Tetragonal Hf4PbSiAs6 from first principles

This crystal was built from Hf2GeAs3 (P-4m2; itself a constructed crystal) by replacing 50% of the Ge by Pb in an ordered pattern, then replacing Ge by Si.

The geometry is from PBEsol (our DFT code, 420 eV cutoff) under symmetry constraints. Values from the machine-learned potential PET-OMat-S and r2SCAN (our DFT code) follow a separate relaxation.

Computing times, on virtual CPUs of a shared AMD EPYC server
Method | k-points | One run
PBEsol (our DFT code) | 6×6×6 | 84 s on 1 CPU
r2SCAN (our DFT code) | 6×6×6 | 73 s on 1 CPU
rMS-RPBEl (VASP) | 6×6×6 | not given
HSE06 (our DFT code) | 6×6×6 | 1.9 min on 12 CPUs
PET-OMat-S | n/a | under 1 s on 1 CPU
One run is the wall time to compute the 12-atom cell from scratch, at fixed geometry with those k-points, plus any analysis of its bands, orbitals and charges, which differs between methods.

The density of states is a broadened average over interpolated bands, and can be 20% or more from the value at the Fermi level itself.

The crystal is tetragonal, I-42m (No. 121), with a = 5.303 Å, c = 16.227 Å. Its sites are Pb 2a (0, 0, 0); Si 2b (0, 0, 1/2); As 4c (0, 1/2, 0), 8i (0.256, 0.256, 0.3096); Hf 8i (0.262, 0.262, 0.1369).

Property | PBEsol | PET-OMat-S | r2SCAN
Formation energy (eV/atom) | −0.609 | −0.548 | −0.640
Volume per atom (Å³) | 19.01 | 19.81 | 19.52
Bulk modulus (GPa) | 117 | 106 | 114
Density of states within 0.4 eV of E_F (states/eV per atom) | 0.38 | n/a | 0.38
Shear modulus (GPa) | 51 | 49 | 43
Debye temperature from elasticity (K) | 278 | 275 | 258
Highest phonon at Γ (cm⁻¹) | 269 | 253 | 264

It has no band gap in PBEsol, and the states at the Fermi level are mainly As p and Hf d. It has none in HSE06 either.

At 0 K, PBEsol finds no imaginary vibration at the zone centre.